Relaxed point defects in AgTbPd6O8 (Pm-3)

Each is one defect in a periodic cell, named by the atoms that it adds and removes. Nearby atoms may have rearranged, and its site needn't be the most stable one. Unless it was free, the lattice is the bulk crystal's, which may come from another functional.

One Ag vacancy (Ag3O32Pd24Tb4), relaxed in r2SCAN:
63
Lattice="5.7785 -5.7785 -5.7785 5.7785 5.7785 -5.7785 5.7785 5.7785 5.7785" pbc="T T T"
Pd 10.13 0 -8.695
O 7.284 -1.514 -7.28
O 7.284 1.514 -7.28
O 10.055 1.505 -7.292
O 13.059 1.505 -7.292
Pd 11.557 2.894 -7.221
Pd 8.673 -1.442 -5.778
Ag 5.778 0 -5.778
Pd 8.673 1.442 -5.778
Pd 8.641 4.352 -5.778
Pd 14.473 4.352 -5.778
Pd 5.778 -2.916 -4.352
Pd 5.778 2.916 -4.352
O 4.267 -4.267 -4.267
O 7.284 -1.514 -4.277
O 7.284 1.514 -4.277
O 10.055 1.505 -4.264
O 13.059 1.505 -4.264
Pd 11.557 2.894 -4.336
O 4.267 4.267 -4.267
O 7.29 4.267 -4.267
O 10.043 4.277 -4.273
O 13.071 4.277 -4.273
O 10.043 7.28 -4.273
O 13.071 7.28 -4.273
Tb 2.889 -2.889 -2.889
Pd 4.336 0 -2.894
Pd 7.221 0 -2.894
Pd 10.13 0 -2.862
Tb 2.889 2.889 -2.889
Tb 8.668 2.889 -2.889
Pd 7.205 5.778 -2.916
Pd 10.115 5.778 -2.884
Pd 12.999 5.778 -2.884
O 1.511 -1.511 -1.511
O 4.264 -1.502 -1.505
O 7.292 -1.502 -1.505
O 1.511 1.511 -1.511
O 4.264 1.502 -1.505
O 7.292 1.502 -1.505
O 10.046 1.511 -1.511
O 4.277 4.273 -1.514
O 7.28 4.273 -1.514
O 10.052 4.264 -1.502
O 10.052 7.292 -1.502
Pd 5.778 2.884 -1.442
Pd 11.557 2.862 -1.427
Pd 11.557 8.695 -1.427
Ag 5.778 0 0
Pd 2.862 1.427 0
Pd 8.695 1.427 0
Pd 8.663 4.336 0
Ag 5.778 5.778 0
Pd 8.663 7.221 0
Pd 5.778 2.884 1.442
O 1.511 1.511 1.511
O 4.277 4.273 1.514
O 7.28 4.273 1.514
O 10.052 4.264 1.502
O 10.052 7.292 1.502
Tb 2.889 2.889 2.889
Pd 7.205 5.778 2.916
O 4.267 4.267 4.267
